Relaxed crystal structures

Ag2WS4 (I-42m), relaxed in r2SCANh:
{"group": "I-42m", "cell": {"a": 5.959, "c": 10.135}, "sites": [["W", "2a", 0, 0, 0], ["Ag", "4c", 0, 0.5, 0], ["S", "8i", 0.209, 0.209, 0.1348]]}

AgHS (P41), relaxed in r2SCANh:
{"group": "P4_1", "cell": {"a": 5.29, "c": 8.024}, "sites": [["Ag", "4a", 0.2425, 0.327, 0.125], ["S", "4a", 0.5659, 0.0057, 0.0778], ["H", "4a", 0.7126, 0.1422, 0.9737]]}

AgB3S5 (P1), relaxed in r2SCANh:
{"group": "P1", "cell": {"a": 5.329, "b": 5.305, "c": 6.406, "alpha": 94.99, "beta": 108.06, "gamma": 89.86}, "sites": [["Ag", "1a", 0.5, 0.5, 0], ["B", "1a", 0.0317, 0.0034, -0.0021], ["B", "1a", 0.2238, 0.5626, 0.2781], ["B", "1a", 0.4623, 0.8957, 0.7103], ["S", "1a", 0.2844, 0.2323, 0.2104], ["S", "1a", 0.9369, 0.758, 0.1706], ["S", "1a", 0.175, 0.8078, 0.7848], ["S", "1a", 0.7135, 0.1526, 0.8282], ["S", "1a", 0.5266, 0.6954, 0.4878]]}
